Relaxed structures from a DFT study of the reaction (Cp)* → cyclo[CCHCHCHCH]* + H* on Rh(111) precovered with 4.0 CO per nm²

They can include metastable forms and reference structures, such as a clean host or a free molecule. Learned potentials proposed many of the starting structures, and made any amorphous part.

A slab (C4O4Rh64), relaxed in rev-vdW-DF2 with the first 32 atoms held:
72
Lattice="10.7803 0 0 -5.3901 9.336 0 0 0 22.5" pbc="T T F"
Rh 0 1.556 6
Rh 2.695 1.556 6
Rh 5.39 1.556 6
Rh 8.085 1.556 6
Rh -1.347 3.89 6
Rh 1.347 3.89 6
Rh 4.043 3.89 6
Rh 6.738 3.89 6
Rh -2.695 6.224 6
Rh 0 6.224 6
Rh 2.695 6.224 6
Rh 5.39 6.224 6
Rh -4.043 8.558 6
Rh -1.348 8.558 6
Rh 1.348 8.558 6
Rh 4.043 8.558 6
Rh 1.347 0.778 8.2
Rh 4.043 0.778 8.2
Rh 6.738 0.778 8.2
Rh 9.433 0.778 8.2
Rh 0 3.112 8.2
Rh 2.695 3.112 8.2
Rh 5.39 3.112 8.2
Rh 8.085 3.112 8.2
Rh -1.347 5.446 8.2
Rh 1.347 5.446 8.2
Rh 4.043 5.446 8.2
Rh 6.738 5.446 8.2
Rh -2.695 7.78 8.2
Rh 0 7.78 8.2
Rh 2.695 7.78 8.2
Rh 5.39 7.78 8.2
Rh 0 0.008 10.355
Rh 2.687 0.008 10.37
Rh 5.378 0.006 10.355
Rh 8.084 0.007 10.36
Rh -1.345 2.344 10.37
Rh 1.345 2.337 10.37
Rh 4.034 2.334 10.356
Rh 6.738 2.338 10.358
Rh -0.006 4.669 10.373
Rh 2.689 4.667 10.369
Rh 5.386 4.674 10.364
Rh 8.08 4.673 10.368
Rh -1.349 6.996 10.356
Rh 1.336 6.993 10.356
Rh 4.044 6.995 10.364
Rh 6.738 6.998 10.362
Rh 8.051 1.518 12.521
Rh 5.405 1.578 12.518
Rh -0.014 6.288 12.52
Rh 5.375 6.261 12.518
Rh 1.344 8.56 12.52
Rh 4.032 8.567 12.521
Rh 2.71 1.546 12.59
Rh -0.04 1.566 12.59
Rh 4.049 3.875 12.596
Rh 6.708 3.883 12.592
Rh -2.708 6.226 12.588
Rh 2.678 6.255 12.591
Rh -1.329 8.544 12.598
Rh -4.082 8.551 12.591
Rh -1.355 3.892 12.678
Rh 1.331 3.891 12.662
C 2.718 4.694 13.994
C 8.05 4.684 14.008
C -2.702 9.316 13.954
C -0.002 3.084 14.078
O -2.712 9.317 15.14
O 7.941 4.747 15.184
O 2.808 4.758 15.173
O 0.003 2.966 15.251
